Relaxed surfaces of BCo9 (Cmcm)

Miller indices refer to the conventional cell with roughly a = 2.8 Å, b = 52.0 Å, c = 2.9 Å. A slab's termination, or an adsorbate's site, needn't be the most stable one. Unless it was free, the lattice is the bulk crystal's, which may come from another functional.

A (010) slab (4 B and 36 Co atoms, net moment 65.8 μB), relaxed in r2SCAN with the first 20 atoms held:
40
Lattice="4.0108 0 0 0.1672 4.0073 0 0 0 38.2301" pbc="T T F"
Co 3.572 1.503 13.401
Co 1.65 3.506 13.401
Co 1.567 1.503 14.782
Co 3.656 3.506 14.782
Co 3.572 1.503 16.157
Co 1.65 3.506 16.157
Co 1.567 1.503 17.537
Co 3.656 3.506 17.537
Co 3.572 1.503 18.908
Co 1.65 3.506 18.908
Co 1.567 1.503 20.291
Co 3.656 3.506 20.291
Co 3.572 1.503 21.662
Co 1.65 3.506 21.662
Co 1.567 1.503 23.046
Co 3.656 3.506 23.046
Co 3.572 1.503 24.417
Co 1.65 3.506 24.417
Co 1.567 1.503 25.796
Co 3.656 3.506 25.796
Co 0.52 0.499 7.06
Co 2.613 2.506 7.06
B 2.526 0.502 7.487
B 0.607 2.503 7.487
B 3.572 1.503 8.584
B 1.65 3.506 8.584
Co 1.567 1.503 9.155
Co 3.656 3.506 9.157
Co 3.572 1.503 10.736
Co 1.65 3.507 10.736
Co 1.567 1.503 11.997
Co 3.656 3.506 11.997
Co 3.572 1.503 27.178
Co 1.65 3.506 27.178
Co 1.566 1.502 28.539
Co 3.656 3.507 28.539
Co 3.572 1.503 29.999
Co 1.651 3.506 29.999
Co 1.566 1.502 31.23
Co 3.656 3.507 31.23

A (001) slab (8 B and 72 Co atoms, net moment 131.5 μB), relaxed in r2SCAN:
80
Lattice="2.7763 0 0 -1.3881 25.8024 0 0 0 24.1509" pbc="T T F"
B 1.388 0.636 6.855
Co 1.388 2.693 6.916
Co 1.388 24.892 6.877
Co 1.388 21.793 6.993
Co 1.388 5.317 7.137
Co 1.388 19.091 7.148
Co 1.388 7.998 7.243
Co 1.388 10.759 7.243
Co 1.388 13.565 7.22
Co 1.388 16.358 7.192
Co 0 23.227 8.229
Co 0 1.169 8.333
B 0 25.357 8.287
Co 0 3.861 8.427
Co 0 20.535 8.396
Co 0 6.6 8.542
Co 0 9.38 8.545
Co 0 12.175 8.508
Co 0 14.972 8.492
Co 0 17.749 8.487
B 1.388 0.558 9.823
Co 1.388 22.012 9.796
Co 1.388 24.8 9.755
Co 1.388 2.636 9.921
Co 1.388 19.178 9.912
Co 1.388 5.201 9.983
Co 1.388 7.982 10.018
Co 1.388 10.788 9.995
Co 1.388 13.58 9.97
Co 1.388 16.369 9.957
Co 0 1.046 11.337
Co 0 17.795 11.334
Co 0 20.606 11.272
Co 0 23.236 11.262
B 0 25.295 11.306
Co 0 3.81 11.429
Co 0 6.582 11.428
Co 0 9.397 11.396
Co 0 12.201 11.375
Co 0 14.993 11.359
Co 1.388 19.221 12.723
Co 1.388 21.993 12.722
B 1.388 0.507 12.845
Co 1.388 8.007 12.817
Co 1.388 10.809 12.792
Co 1.388 13.601 12.776
Co 1.388 16.405 12.755
Co 1.388 24.756 12.813
Co 1.388 2.567 12.889
Co 1.388 5.197 12.879
Co 0 17.82 14.133
Co 0 6.624 14.239
Co 0 9.433 14.194
Co 0 12.223 14.181
Co 0 15.014 14.156
Co 0 20.601 14.168
Co 0 23.167 14.23
B 0 25.245 14.328
Co 0 1.002 14.396
Co 0 3.79 14.355
Co 1.388 13.628 15.643
Co 1.388 16.423 15.606
Co 1.388 19.203 15.609
Co 1.388 8.053 15.664
Co 1.388 10.831 15.659
Co 1.388 21.941 15.724
Co 1.388 5.267 15.755
Co 1.388 24.634 15.818
B 1.388 0.445 15.863
Co 1.388 2.576 15.922
Co 0 12.238 16.931
Co 0 15.044 16.908
Co 0 17.805 16.908
Co 0 6.712 17.003
Co 0 9.444 16.959
Co 0 20.485 17.014
Co 0 4.01 17.158
Co 0 23.109 17.234
Co 0 0.91 17.274
B 0 25.166 17.296

A (021) slab (8 B and 72 Co atoms, net moment 131.4 μB), relaxed in r2SCAN:
80
Lattice="2.7763 0 0 -1.3881 25.9643 0 0 0 25.4691" pbc="T T F"
Co 1.388 18.461 7.212
Co 0 3.304 7.354
Co 0 0.21 7.481
Co 1.388 15.718 7.542
B 0 24.63 7.613
Co 1.388 12.968 7.855
Co 0 22.586 7.877
Co 1.388 10.191 8.152
Co 0 20.048 8.264
Co 1.388 7.397 8.43
Co 1.388 4.805 8.54
Co 1.388 1.992 8.683
Co 0 17.268 8.652
B 0 25.847 8.93
Co 0 14.497 8.984
Co 1.388 24.241 9.127
Co 0 11.714 9.277
Co 1.388 21.604 9.514
Co 0 8.938 9.571
Co 0 6.216 9.91
Co 1.388 18.896 9.899
Co 0 3.438 10.052
Co 0 0.579 10.337
Co 1.388 16.068 10.268
Co 1.388 13.265 10.582
B 0 25.002 10.56
Co 1.388 10.483 10.895
Co 0 22.964 10.875
Co 1.388 7.734 11.214
Co 0 20.412 11.171
Co 1.388 4.937 11.424
Co 0 17.64 11.465
Co 1.388 2.322 11.629
Co 0 14.829 11.795
B 1.388 0.262 11.916
Co 0 12.04 12.118
Co 1.388 24.678 12.127
Co 0 9.258 12.445
Co 1.388 21.946 12.48
Co 0 6.459 12.727
Co 1.388 19.182 12.742
Co 0 3.695 12.989
Co 1.388 16.383 13.024
Co 0 0.964 13.342
Co 1.388 13.601 13.351
B 0 25.379 13.553
Co 1.388 10.813 13.674
Co 0 23.32 13.84
Co 1.388 8.002 14.004
Co 0 20.704 14.045
Co 1.388 5.23 14.298
Co 0 17.908 14.255
Co 1.388 2.678 14.594
Co 0 15.159 14.574
B 1.388 0.639 14.909
Co 0 12.377 14.887
Co 1.388 25.062 15.132
Co 0 9.574 15.201
Co 1.388 22.204 15.417
Co 0 6.746 15.571
Co 1.388 19.426 15.559
Co 1.388 16.704 15.898
Co 0 4.038 15.955
Co 1.388 13.928 16.192
Co 0 1.4 16.342
Co 1.388 11.144 16.485
B 0 25.759 16.539
Co 1.388 8.373 16.817
Co 0 23.65 16.786
Co 0 20.836 16.929
Co 0 18.245 17.039
Co 1.388 5.593 17.205
Co 0 15.45 17.317
Co 1.388 3.055 17.592
Co 0 12.673 17.614
B 1.388 1.012 17.856
Co 0 9.924 17.927
Co 1.388 25.432 17.988
Co 1.388 22.337 18.115
Co 0 7.18 18.257

A (061) slab (8 B and 72 Co atoms, net moment 131.5 μB), relaxed in r2SCAN:
80
Lattice="2.7763 0 0 -1.3881 27.2245 0 0 0 24.3015" pbc="T T F"
Co 1.389 24.208 6.923
Co 1.385 1.667 7.254
Co 1.387 18.96 7.264
Co 0.001 5.869 7.389
Co 1.388 10.426 7.36
Co -0.001 14.737 7.378
B -0.001 22.75 7.369
Co 0.018 26.272 7.717
Co -0.002 20.803 7.878
Co -0.002 3.378 8.081
Co 0 12.192 8.105
Co 1.387 16.527 8.105
Co 1.389 7.662 8.164
B 0 24.216 8.403
Co 0.009 0.643 8.85
Co 1.387 22.675 8.932
Co 0 9.495 8.972
Co -0.001 18.3 9.019
Co 1.389 5.086 9.091
Co 1.388 13.93 9.06
Co 1.386 25.196 9.622
Co 1.386 20.183 9.757
Co 1.394 2.462 9.86
Co 1.388 11.32 9.905
Co -0.001 15.751 9.942
Co 0.001 6.902 9.952
B -0.003 23.723 10.158
Co 0 27.135 10.64
Co 1.389 8.666 10.803
Co 0 13.063 10.841
Co 1.387 17.507 10.828
Co 0.002 4.174 10.865
Co -0.002 21.75 10.868
B 0 25.18 11.264
Co 0.001 1.537 11.643
Co -0.002 19.316 11.624
Co 1.389 5.97 11.705
Co 0 10.425 11.68
Co 1.387 14.835 11.716
Co 1.388 23.703 11.744
Co 0.001 7.773 12.585
Co 1.388 12.183 12.621
Co -0.001 16.638 12.596
Co 1.389 26.13 12.558
Co 1.39 3.292 12.677
Co 1.387 21.071 12.658
B 0 24.652 13.037
Co 1.39 0.858 13.433
Co 1.386 18.434 13.436
Co 0.001 5.101 13.474
Co 1.389 9.545 13.46
Co -0.001 13.942 13.499
Co 0 22.698 13.661
B 0.003 26.11 14.143
Co 1.387 15.706 14.35
Co 1.389 6.858 14.36
Co 0 11.288 14.397
Co -0.006 20.147 14.442
Co 0.002 2.425 14.545
Co 1.39 24.637 14.679
Co 0.001 8.679 15.241
Co -0.001 17.522 15.211
Co 1.39 4.308 15.282
Co 1.388 13.113 15.329
Co 1.389 27.158 15.369
Co 1.379 21.965 15.452
B 0 25.616 15.899
Co -0.001 14.946 16.137
Co 0.001 6.081 16.197
Co 1.388 10.416 16.197
Co 1.39 19.231 16.22
Co 1.39 1.805 16.424
Co -0.018 23.561 16.585
Co 1.389 7.871 16.923
Co 0 12.183 16.942
Co 1.387 16.739 16.912
B 0.001 27.082 16.932
Co 0.001 3.648 17.038
Co 0.003 20.941 17.048
Co 1.387 25.625 17.378
